Relaxed surfaces of Mg2PtGa (P63/mmc)

Miller indices refer to the conventional cell with roughly a = 4.4 Å, c = 8.6 Å. A slab's termination, or an adsorbate's site, needn't be the most stable one. Unless it was free, the lattice is the bulk crystal's, which may come from another functional.

A (10-12) slab (8 Ga, 16 Mg and 8 Pt atoms), relaxed in r2SCAN+rVV10:
32
Lattice="4.3469 0 0 0 11.4141 0 0 0 24.6944" pbc="T T F"
Mg 2.173 5.106 7.234
Pt 0 3.385 7.487
Ga 2.173 2.344 7.918
Mg 0 0.553 8.073
Mg 2.173 9.857 8.052
Ga 0 8.174 8.178
Mg 0 5.438 9.103
Pt 2.173 7.279 9.079
Pt 2.173 0.715 9.92
Mg 0 2.65 10.013
Mg 2.173 9.415 10.916
Ga 0 11.31 10.902
Ga 2.173 5.598 10.961
Mg 0 7.513 10.975
Mg 2.173 2.847 11.891
Pt 0 4.734 11.897
Mg 2.173 0.116 12.803
Pt 0 9.642 12.797
Mg 0 6.863 13.72
Ga 2.173 8.779 13.733
Ga 0 3.066 13.793
Mg 2.173 4.961 13.779
Mg 0 0.312 14.681
Pt 2.173 2.247 14.775
Pt 2.173 7.098 15.615
Mg 0 8.938 15.592
Ga 0 6.202 16.516
Mg 0 2.41 16.622
Mg 2.173 4.52 16.642
Ga 2.173 0.618 16.777
Pt 0 10.991 17.207
Mg 2.173 9.27 17.46

A (21-32) slab (16 Ga, 32 Mg and 16 Pt atoms), relaxed in r2SCAN+rVV10:
64
Lattice="9.6171 0 0 3.9296 10.8088 0 0 0 24.6739" pbc="T T F"
Mg 6.157 8.915 7.197
Mg 10.785 10.097 7.322
Pt 8.77 8.199 7.4
Ga 0.625 0.575 7.524
Mg 3.164 1.725 7.618
Ga 7.43 6.157 7.585
Mg 5.131 3.982 8.062
Mg 11.228 7.219 8.078
Pt 3.627 9.186 8.147
Mg 8.089 3.15 8.309
Pt 5.733 1.412 8.684
Ga 8.386 10.063 8.926
Ga 2.304 4.404 9.004
Mg 4.603 6.816 8.963
Pt 0.981 2.258 9.347
Mg 8.253 0.533 9.549
Pt 6.784 5.319 9.845
Mg 8.764 7.307 9.833
Mg 5.302 10.136 10.086
Mg 3.487 1.442 10.423
Ga 12.442 8.512 10.387
Ga 6.096 3.004 10.523
Mg 9.347 4.478 10.634
Pt 11.511 6.221 10.757
Mg 5.969 0.272 11.328
Pt 7.716 9.452 11.306
Mg 4.446 5.32 11.543
Ga 6.556 7.235 11.525
Ga 9.729 1.683 11.616
Mg 2.209 3.552 11.785
Mg 10.155 8.306 12.112
Pt 12.507 10.299 12.096
Pt 4.763 2.653 12.578
Mg 7.114 4.646 12.562
Mg 5.444 9.4 12.888
Ga 3.61 0.46 13.058
Ga 10.714 5.717 13.149
Mg 3.206 7.632 13.13
Mg 7.371 1.871 13.346
Pt 9.554 3.499 13.368
Pt 5.758 6.73 13.917
Mg 7.922 8.474 14.04
Ga 11.174 9.948 14.151
Mg 9.853 0.701 14.251
Ga 4.828 4.44 14.287
Mg 2.351 2.816 14.588
Mg 8.506 5.645 14.841
Pt 10.486 7.632 14.828
Mg 5.087 1.61 15.125
Pt 6.671 10.694 15.327
Ga 8.884 2.889 15.748
Mg 3.049 6.136 15.711
Ga 5.348 8.548 15.67
Pt 7.606 0.731 15.99
Mg 9.181 9.802 16.364
Pt 4.026 3.766 16.527
Mg 6.041 5.733 16.596
Mg 12.139 8.97 16.612
Mg 0.559 0.418 17.056
Ga 3.097 1.568 17.15
Ga 9.84 6.794 17.089
Pt 8.5 4.753 17.274
Mg 6.484 2.855 17.352
Mg 1.495 4.037 17.477

A (0001) slab (4 Ga, 8 Mg and 4 Pt atoms), relaxed in r2SCAN+rVV10:
16
Lattice="4.3469 0 0 -2.1735 3.7646 0 0 0 30.0567" pbc="T T F"
Mg 0 2.51 7.275
Ga 0 0 8.581
Pt 2.173 1.255 8.664
Mg 0 2.51 10.082
Mg 2.173 1.255 11.476
Ga 0 0 12.897
Pt 0 2.51 12.885
Mg 2.173 1.255 14.324
Mg 0 2.51 15.733
Ga 0 0 17.16
Pt 2.173 1.255 17.172
Mg 0 2.51 18.58
Mg 2.173 1.255 19.975
Pt 0 2.51 21.392
Ga 0 0 21.476
Mg 2.173 1.255 22.782

A (10-10) slab (6 Ga, 12 Mg and 6 Pt atoms), relaxed in r2SCAN+rVV10:
24
Lattice="4.3469 0 0 0 8.5787 0 0 0 25.6137" pbc="T T F"
Ga 0 2.145 7.331
Mg 2.173 4.926 8.338
Mg 2.173 7.942 8.338
Pt 2.173 2.145 8.485
Pt 0 6.434 9.627
Mg 0 0.676 9.752
Mg 0 3.613 9.752
Ga 2.173 6.434 10.856
Ga 2.173 2.145 10.967
Pt 0 2.145 12.224
Mg 0 5.016 12.202
Mg 0 7.852 12.202
Mg 2.173 0.726 13.412
Mg 2.173 3.563 13.412
Pt 2.173 6.434 13.39
Ga 0 6.434 14.647
Ga 0 2.145 14.757
Mg 2.173 4.966 15.861
Mg 2.173 7.902 15.861
Pt 2.173 2.145 15.987
Pt 0 6.434 17.129
Mg 0 0.636 17.275
Mg 0 3.653 17.275
Ga 2.173 6.434 18.283

A (10-11) slab (6 Ga, 12 Mg and 6 Pt atoms), relaxed in r2SCAN+rVV10:
24
Lattice="4.3469 0 0 2.1735 9.3683 0 0 0 24.0835" pbc="T T F"
Mg 4.347 2.403 7.401
Ga 2.173 0.589 7.786
Mg 2.173 6.53 7.775
Pt 4.347 4.936 8.481
Pt 2.173 9.333 8.876
Ga 2.173 4.094 9.25
Mg 4.347 7.546 9.339
Mg 4.347 2.503 10.224
Mg 2.173 0.684 10.647
Mg 4.347 5.234 11.14
Ga 2.173 8.193 11.102
Pt 2.173 3.382 11.739
Pt 4.347 7.791 12.344
Mg 2.173 5.939 12.943
Ga 4.347 2.98 12.982
Mg 2.173 1.12 13.437
Mg 2.173 8.67 13.859
Mg 2.173 3.627 14.745
Ga 4.347 7.079 14.834
Pt 4.347 1.84 15.207
Pt 2.173 6.237 15.602
Ga 2.173 1.216 16.297
Mg 4.347 4.643 16.308
Mg 2.173 8.77 16.683

A (11-24) slab (14 Ga, 28 Mg and 14 Pt atoms), relaxed in r2SCAN+rVV10 with the first 20 atoms held:
56
Lattice="7.5291 0 0 0 12.2138 0 0 0 24.4907" pbc="T T F"
Ga 0 1.425 10.719
Pt 5.019 1.425 10.719
Ga 0 7.532 10.719
Pt 2.51 7.532 10.719
Mg 1.255 4.977 11.224
Mg 6.274 11.084 11.224
Mg 2.51 2.432 11.74
Mg 5.019 8.539 11.74
Ga 3.765 5.985 12.245
Pt 6.274 5.985 12.245
Pt 1.255 12.092 12.245
Ga 3.765 12.092 12.245
Mg 5.019 3.43 12.751
Mg 2.51 9.537 12.751
Mg 6.274 0.885 13.266
Mg 1.255 6.992 13.266
Ga 0 4.438 13.772
Pt 2.51 4.438 13.772
Ga 0 10.545 13.772
Pt 5.019 10.545 13.772
Mg 1.599 1.048 7.309
Mg 5.93 7.155 7.309
Ga 0.099 4.848 7.815
Ga 7.43 10.954 7.815
Pt 5.186 4.62 8.008
Pt 2.343 10.727 8.008
Mg 6.33 2.027 8.127
Mg 1.199 8.133 8.127
Mg 2.657 5.425 8.55
Mg 4.872 11.532 8.55
Ga 3.728 2.861 9.031
Ga 3.801 8.967 9.031
Pt 1.225 3.022 9.171
Pt 6.304 9.129 9.171
Mg 2.521 0.395 9.847
Mg 5.008 6.502 9.847
Mg 6.273 3.933 10.294
Mg 1.256 10.04 10.294
Mg 1.256 1.93 14.197
Mg 6.273 8.037 14.197
Mg 5.008 5.468 14.644
Mg 2.521 11.575 14.644
Pt 6.304 2.84 15.32
Pt 1.225 8.947 15.32
Ga 3.801 3.002 15.459
Ga 3.728 9.109 15.459
Mg 4.872 0.437 15.94
Mg 2.657 6.544 15.94
Mg 1.199 3.836 16.364
Mg 6.33 9.943 16.364
Pt 2.343 1.242 16.483
Pt 5.186 7.349 16.483
Ga 7.43 1.015 16.676
Ga 0.099 7.122 16.676
Mg 5.93 4.814 17.182
Mg 1.599 10.921 17.182

A (21-30) slab (16 Ga, 32 Mg and 16 Pt atoms), relaxed in r2SCAN+rVV10:
64
Lattice="8.5787 0 0 0 11.5009 0 0 0 25.703" pbc="T T F"
Ga 2.145 11.334 7.295
Mg 4.911 9.059 7.682
Mg 7.957 9.059 7.682
Pt 2.145 8.944 7.875
Mg 0.636 6.447 8.015
Mg 3.653 6.447 8.015
Pt 6.434 6.656 8.287
Ga 2.145 3.957 8.472
Ga 6.434 4.193 8.521
Mg 4.932 1.585 8.74
Mg 7.935 1.585 8.74
Pt 2.145 1.564 9.063
Pt 6.434 10.701 9.447
Mg 0.685 10.666 9.658
Mg 3.604 10.666 9.658
Ga 2.145 8.104 10.123
Ga 6.434 8.293 10.079
Pt 2.145 5.643 10.438
Mg 4.985 5.765 10.523
Mg 7.883 5.765 10.523
Mg 0.682 3.224 10.848
Mg 3.607 3.224 10.848
Pt 6.434 3.32 10.931
Ga 6.434 0.851 11.289
Ga 2.145 0.8 11.437
Pt 2.145 9.816 11.972
Mg 5.012 9.85 11.961
Mg 7.856 9.85 11.961
Pt 6.434 7.405 12.405
Mg 0.703 7.382 12.463
Mg 3.586 7.382 12.463
Ga 2.145 4.913 12.82
Ga 6.434 4.945 12.883
Mg 4.993 2.476 13.24
Mg 7.875 2.476 13.24
Pt 2.145 2.453 13.298
Mg 0.722 0.008 13.742
Mg 3.567 0.008 13.742
Pt 6.434 0.042 13.731
Ga 6.434 9.058 14.266
Ga 2.145 9.007 14.414
Pt 2.145 6.537 14.772
Mg 4.971 6.634 14.855
Mg 7.897 6.634 14.855
Mg 0.696 4.093 15.18
Mg 3.594 4.093 15.18
Pt 6.434 4.215 15.265
Ga 2.145 1.565 15.624
Ga 6.434 1.754 15.58
Mg 4.974 10.693 16.045
Mg 7.894 10.693 16.045
Pt 2.145 10.657 16.256
Pt 6.434 8.294 16.64
Mg 0.643 8.273 16.963
Mg 3.646 8.273 16.963
Ga 2.145 5.665 17.181
Ga 6.434 5.901 17.231
Pt 2.145 3.202 17.416
Mg 4.926 3.411 17.688
Mg 7.942 3.411 17.688
Pt 6.434 0.914 17.828
Mg 0.622 0.798 18.021
Mg 3.667 0.798 18.021
Ga 6.434 10.025 18.408

A (20-25) slab (18 Ga, 36 Mg and 18 Pt atoms), relaxed in r2SCAN+rVV10:
72
Lattice="4.3469 0 0 2.1735 25.469 0 0 0 25.5207" pbc="T T F"
Mg 2.173 4.367 7.44
Pt 4.347 2.633 7.528
Mg 4.347 23.267 7.594
Ga 2.173 21.672 7.67
Ga 2.173 1.555 7.884
Mg 2.173 18.895 7.933
Mg 2.173 25.253 7.856
Pt 4.347 20.628 8.381
Mg 2.173 15.616 8.624
Ga 4.347 7.305 8.711
Pt 4.347 13.91 8.713
Mg 2.173 8.971 8.759
Mg 4.347 11.042 8.984
Ga 2.173 12.832 9.023
Mg 4.347 4.502 9.339
Pt 2.173 6.314 9.514
Ga 4.347 18.541 9.73
Pt 4.347 25.237 9.736
Mg 4.347 1.659 9.992
Mg 2.173 20.454 10.298
Mg 4.347 22.42 10.377
Mg 4.347 15.78 10.543
Ga 2.173 24.297 10.599
Pt 2.173 17.654 10.699
Pt 2.173 11.021 10.847
Mg 4.347 12.919 11.142
Ga 2.173 4.447 11.208
Mg 4.347 6.344 11.427
Mg 2.173 8.226 11.563
Ga 4.347 10.098 11.729
Mg 2.173 1.626 11.879
Pt 4.347 3.513 12.068
Pt 2.173 22.421 12.298
Ga 2.173 15.807 12.429
Mg 4.347 17.735 12.514
Mg 4.347 24.286 12.504
Mg 2.173 12.956 13.017
Mg 2.173 19.507 13.007
Ga 4.347 21.435 13.092
Pt 4.347 14.821 13.223
Pt 4.347 8.26 13.453
Mg 2.173 10.147 13.642
Ga 4.347 1.675 13.792
Mg 2.173 3.547 13.958
Mg 4.347 5.429 14.094
Ga 2.173 7.325 14.313
Mg 2.173 24.322 14.379
Pt 2.173 0.752 14.674
Pt 4.347 19.588 14.822
Ga 4.347 12.945 14.921
Mg 2.173 21.461 14.977
Mg 2.173 14.822 15.144
Mg 4.347 16.788 15.222
Mg 4.347 10.114 15.529
Pt 2.173 12.005 15.785
Ga 2.173 18.701 15.791
Pt 2.173 5.459 16.007
Mg 4.347 7.271 16.182
Mg 4.347 0.731 16.536
Ga 4.347 24.41 16.498
Mg 2.173 2.802 16.762
Ga 4.347 4.468 16.81
Pt 2.173 23.332 16.808
Mg 4.347 21.626 16.896
Pt 2.173 16.613 17.139
Ga 2.173 10.218 17.637
Mg 4.347 18.347 17.588
Mg 4.347 11.989 17.665
Mg 2.173 13.975 17.927
Ga 4.347 15.57 17.851
Pt 4.347 9.14 17.993
Mg 2.173 7.405 18.08

A (31-40) slab (20 Ga, 40 Mg and 20 Pt atoms), relaxed in r2SCAN+rVV10:
80
Lattice="8.5787 0 0 0 15.6731 0 0 0 25.8051" pbc="T T F"
Ga 2.145 15.613 7.354
Mg 4.9 13.336 7.886
Mg 7.968 13.336 7.886
Pt 2.145 13.269 8.093
Ga 2.145 4.192 8.341
Mg 0.649 10.765 8.419
Mg 3.64 10.765 8.419
Pt 6.434 11.005 8.67
Mg 4.922 1.892 8.83
Mg 7.946 1.892 8.83
Pt 2.145 1.814 8.968
Ga 6.434 8.587 9.125
Ga 2.145 8.361 9.212
Pt 6.434 15.135 9.576
Mg 4.927 6.008 9.694
Mg 7.941 6.008 9.694
Mg 0.682 15.108 9.726
Mg 3.607 15.108 9.726
Pt 2.145 6.02 10.002
Ga 6.434 12.773 10.314
Ga 2.145 12.58 10.39
Pt 6.434 3.667 10.549
Mg 0.688 3.653 10.707
Mg 3.601 3.653 10.707
Pt 2.145 10.181 11.049
Mg 4.978 10.281 10.978
Mg 7.89 10.281 10.978
Ga 6.434 1.255 11.274
Ga 2.145 1.229 11.368
Pt 6.434 7.855 11.58
Mg 0.683 7.806 11.657
Mg 3.606 7.806 11.657
Pt 2.145 14.462 12.075
Mg 5.008 14.462 12.088
Mg 7.86 14.462 12.088
Ga 6.434 5.458 12.298
Ga 2.145 5.453 12.437
Pt 6.434 12.053 12.694
Mg 0.721 12.045 12.761
Mg 3.569 12.045 12.761
Mg 5.01 3.025 13.044
Mg 7.858 3.025 13.044
Pt 2.145 3.017 13.111
Ga 6.434 9.617 13.368
Ga 2.145 9.612 13.507
Mg 0.718 0.609 13.717
Mg 3.571 0.609 13.717
Pt 6.434 0.609 13.73
Mg 4.972 7.265 14.148
Mg 7.896 7.265 14.148
Pt 2.145 7.216 14.225
Ga 6.434 13.841 14.437
Ga 2.145 13.815 14.531
Mg 0.689 4.79 14.827
Mg 3.6 4.79 14.827
Pt 6.434 4.89 14.756
Mg 4.978 11.418 15.098
Mg 7.89 11.418 15.098
Pt 2.145 11.403 15.256
Ga 6.434 2.491 15.415
Ga 2.145 2.298 15.492
Pt 6.434 9.05 15.803
Mg 0.637 9.062 16.112
Mg 3.652 9.062 16.112
Mg 4.971 15.636 16.079
Mg 7.897 15.636 16.079
Pt 2.145 15.609 16.229
Ga 6.434 6.709 16.593
Ga 2.145 6.483 16.68
Pt 6.434 13.256 16.837
Mg 0.633 13.179 16.975
Mg 3.657 13.179 16.975
Pt 2.145 4.066 17.135
Mg 4.939 4.305 17.386
Mg 7.929 4.305 17.386
Ga 6.434 10.879 17.464
Pt 6.434 1.801 17.712
Mg 0.61 1.734 17.919
Mg 3.679 1.734 17.919
Ga 6.434 15.13 18.451

A (11-20) slab (10 Ga, 20 Mg and 10 Pt atoms), relaxed in r2SCAN+rVV10:
40
Lattice="7.5291 0 0 0 8.5787 0 0 0 23.0139" pbc="T T F"
Mg 1.312 0.629 7.045
Mg 1.312 3.661 7.045
Mg 6.218 4.918 7.045
Mg 6.218 7.95 7.045
Ga 3.908 2.145 7.083
Ga 3.621 6.434 7.083
Pt 6.353 2.145 7.32
Pt 1.176 6.434 7.32
Mg 5.035 0.701 9.338
Pt 2.572 2.145 9.3
Mg 5.035 3.588 9.338
Mg 2.494 4.991 9.338
Pt 4.957 6.434 9.3
Mg 2.494 7.877 9.338
Ga 0.09 2.145 9.364
Ga 7.44 6.434 9.364
Mg 1.278 0.703 11.507
Ga 3.781 2.145 11.507
Pt 6.314 2.145 11.507
Mg 1.278 3.586 11.507
Mg 6.251 4.993 11.507
Pt 1.215 6.434 11.507
Ga 3.748 6.434 11.507
Mg 6.251 7.875 11.507
Mg 5.035 0.701 13.676
Ga 0.09 2.145 13.65
Pt 2.572 2.145 13.714
Mg 5.035 3.588 13.676
Mg 2.494 4.991 13.676
Pt 4.957 6.434 13.714
Ga 7.44 6.434 13.65
Mg 2.494 7.877 13.676
Pt 6.353 2.145 15.693
Pt 1.176 6.434 15.693
Ga 3.908 2.145 15.931
Ga 3.621 6.434 15.931
Mg 1.312 0.629 15.969
Mg 1.312 3.661 15.969
Mg 6.218 4.918 15.969
Mg 6.218 7.95 15.969

A (20-23) slab (14 Ga, 28 Mg and 14 Pt atoms), relaxed in r2SCAN+rVV10 with the first 24 atoms held:
56
Lattice="4.3469 0 0 2.1735 20.5407 0 0 0 25.5877" pbc="T T F"
Pt 2.173 1.925 10.564
Mg 4.347 8.775 10.567
Mg 2.173 15.614 10.561
Ga 2.173 6.887 10.826
Ga 4.347 1.235 11.612
Pt 4.347 6.197 11.874
Mg 2.173 13.048 11.877
Mg 4.347 19.887 11.872
Mg 2.173 4.309 12.134
Pt 4.347 11.16 12.136
Mg 2.173 18.011 12.139
Ga 4.347 16.123 12.398
Ga 2.173 10.47 13.184
Mg 2.173 1.743 13.449
Mg 4.347 8.582 13.444
Pt 2.173 15.433 13.446
Mg 2.173 6.705 13.711
Mg 4.347 13.545 13.706
Pt 2.173 20.395 13.708
Ga 4.347 4.817 13.971
Ga 4.347 19.705 14.757
Pt 2.173 4.127 15.019
Mg 4.347 10.978 15.021
Mg 2.173 17.817 15.016
Mg 2.173 5.829 7.2
Pt 4.347 4.149 7.723
Ga 4.347 8.836 7.715
Ga 2.173 3.197 8.316
Mg 4.347 1.455 8.719
Pt 2.173 8.204 8.704
Mg 4.347 15.093 8.752
Mg 4.347 19.92 8.97
Mg 4.347 6.362 9.068
Pt 2.173 13.408 9.246
Ga 2.173 18.254 9.29
Mg 2.173 10.668 9.929
Ga 4.347 12.478 9.939
Mg 4.347 3.791 10.35
Pt 4.347 17.497 10.301
Mg 4.347 2.201 15.254
Pt 2.173 9.079 15.273
Mg 4.347 15.897 15.31
Ga 2.173 13.961 15.476
Ga 4.347 8.33 16.274
Mg 2.173 6.655 16.599
Pt 4.347 13.344 16.644
Mg 2.173 20.12 16.58
Pt 4.347 18.292 16.847
Mg 4.347 4.564 16.869
Mg 2.173 11.301 16.891
Ga 2.173 2.833 17.276
Pt 4.347 1.85 17.864
Ga 2.173 17.539 17.854
Mg 2.173 13.878 18.224
Mg 4.347 15.896 18.228
Mg 2.173 0.183 18.372

A (21-31) slab (16 Ga, 32 Mg and 16 Pt atoms), relaxed in r2SCAN+rVV10:
64
Lattice="9.6171 0 0 4.7051 10.3992 0 0 0 25.3141" pbc="T T F"
Mg 3.37 0.636 7.352
Ga 7.833 8.041 7.47
Mg 5.947 4.598 7.562
Pt 5.775 1.797 7.896
Mg 8.303 2.893 7.913
Ga 11.458 9.973 8.024
Pt 8.585 5.772 8.052
Mg 11.099 7.027 8.17
Mg 10.994 4.141 8.436
Mg 4.191 8.283 8.518
Ga 0.954 1.298 8.711
Pt 3.784 5.495 9.079
Pt 6.691 9.469 9.229
Ga 4.421 3.1 9.441
Mg 6.311 6.653 9.546
Mg 4.505 0.204 9.889
Mg 8.961 7.709 10.044
Mg 7.02 1.57 10.227
Ga 8.521 4.828 10.259
Pt 11.432 9.052 10.416
Pt 9.58 2.629 10.636
Mg 14 10.18 10.77
Ga 12.426 6.832 10.865
Mg 2.439 3.961 11.16
Mg 2.189 1.084 11.376
Mg 5.045 5.073 11.607
Ga 6.688 8.599 11.592
Pt 4.731 2.26 11.855
Pt 7.605 6.285 12.099
Ga 5.833 0.043 12.351
Mg 7.253 3.411 12.391
Mg 10.198 7.538 12.563
Mg 9.812 4.639 12.751
Mg 12.757 8.766 12.923
Ga 9.472 1.735 12.963
Pt 2.787 5.892 13.215
Pt 5.661 9.917 13.459
Ga 3.705 3.578 13.722
Mg 5.348 7.105 13.707
Mg 3.498 0.694 13.938
Mg 7.954 8.216 14.154
Ga 7.583 5.345 14.449
Mg 6.01 1.997 14.544
Pt 10.43 9.548 14.678
Pt 8.578 3.125 14.898
Mg 8.285 0.208 15.087
Ga 11.489 7.35 15.055
Mg 11.048 4.468 15.27
Mg 1.183 1.574 15.425
Mg 4.082 5.524 15.768
Ga 5.971 9.078 15.873
Pt 3.701 2.708 16.085
Pt 6.609 6.682 16.236
Ga 4.734 0.48 16.603
Mg 6.202 3.894 16.796
Mg 9.015 8.036 16.878
Mg 8.911 5.15 17.144
Ga 8.552 2.204 17.29
Pt 11.425 6.405 17.262
Mg 11.707 9.284 17.401
Pt 14.234 10.38 17.418
Ga 2.56 4.136 17.844
Mg 4.446 7.579 17.752
Mg 2.318 1.142 17.962
